Relaxed structures: I4/mcm TiSb2(101) on F-43m BP(110)

1 cell of TiSb2(101) on 2 of BP(110), with [11-1] along [1-1-2]; the film is strained by +2.5% and −4.1% in the plane and +0.7% along its normal. The learned potential PET-MAD placed the film on the substrate, for up to three pairs of terminations. DFT then relaxed up to 6 Å on each side of the interface, with the rest of the substrate held and the rest of the film rigid, and the same atoms of each slab alone.

The interface (28 B, 28 P, 12 Sb and 6 Ti atoms), relaxed in r2SCAN+rVV10:
74
Lattice="3.201 4.527 0 -3.201 4.527 0 0 0 48" pbc="T T F"
P 0.001 1.087 6.757
P 0 5.614 6.757
B -1.6 6.556 7.228
B 1.602 6.556 7.228
B 0 0.004 8.475
P -1.6 3.427 8.498
P 1.601 3.427 8.498
B 0 4.531 8.475
P 0.001 1.128 10.095
B -1.6 2.262 10.108
P 0.001 5.655 10.095
B -1.599 6.789 10.108
B 0 0 11.702
P -1.601 3.395 11.702
P 1.6 3.395 11.702
B 0 4.527 11.702
P 0 1.132 13.302
B -1.601 2.263 13.302
B 1.601 2.264 13.302
P 0 5.659 13.302
B 0 0 14.903
P -1.601 3.395 14.903
P 1.6 3.395 14.903
B 0 4.527 14.903
P 0 1.132 16.503
B -1.601 2.264 16.503
B 1.601 2.264 16.503
P 0 5.659 16.503
B 0 0 18.104
P -1.601 3.395 18.104
P 1.6 3.395 18.104
B 0 4.527 18.104
P 0 1.132 19.704
B -1.601 2.263 19.704
B 1.601 2.264 19.704
P 0 5.659 19.704
B 0 0 21.305
P -1.601 3.395 21.305
P 1.6 3.395 21.305
B 0 4.527 21.305
P 0.002 1.137 22.915
B -1.601 2.267 22.906
B 1.604 2.268 22.9
P 0.001 5.662 22.906
B 0.003 0.01 24.528
P -1.601 3.4 24.507
P 1.606 3.404 24.493
B 0.002 4.527 24.507
P 0.01 1.163 26.142
B -1.598 2.27 26.104
P -0.006 5.662 26.106
B -1.593 6.79 26.074
P 1.613 3.451 27.595
P -1.625 3.386 27.71
B -3.184 4.531 27.705
B 0.011 4.534 27.713
Sb 0.327 6.229 29.421
Sb 0.319 0.839 29.99
Ti 1.346 3.501 29.966
Sb -0.918 3.853 31.56
Ti 1.371 5.625 32.022
Sb -0.879 7.391 32.507
Sb 0.374 1.297 33.807
Ti -1.853 3.073 34.221
Sb 0.381 4.836 34.647
Sb -0.863 7.77 35.989
Ti -1.857 5.041 36.438
Sb -0.876 2.295 36.853
Sb 0.357 5.267 38.161
Ti 1.375 2.564 38.587
Sb -2.755 4.355 39.221
Sb -0.795 2.577 40.589
Ti 1.217 4.457 40.708
Sb -0.782 6.557 41.277

The strained slab of I4/mcm TiSb2(101) alone (12 Sb and 6 Ti atoms), relaxed in r2SCAN+rVV10:
18
Lattice="3.201 4.527 0 -3.201 4.527 0 0 0 25.6" pbc="T T F"
Sb 0.334 6.219 6.783
Ti 1.526 3.822 7.413
Sb 0.318 1.188 7.592
Sb -0.893 3.942 8.882
Ti 1.313 5.754 9.537
Sb -0.848 7.575 9.975
Sb 0.394 1.442 11.265
Ti -1.814 3.232 11.701
Sb 0.398 4.987 12.126
Sb 2.355 3.394 13.468
Ti -1.84 5.192 13.917
Sb -0.859 2.446 14.332
Sb 0.374 5.419 15.639
Ti 1.392 2.715 16.066
Sb -2.738 4.506 16.7
Sb -0.778 2.728 18.067
Ti 1.234 4.608 18.187
Sb -0.765 6.708 18.756
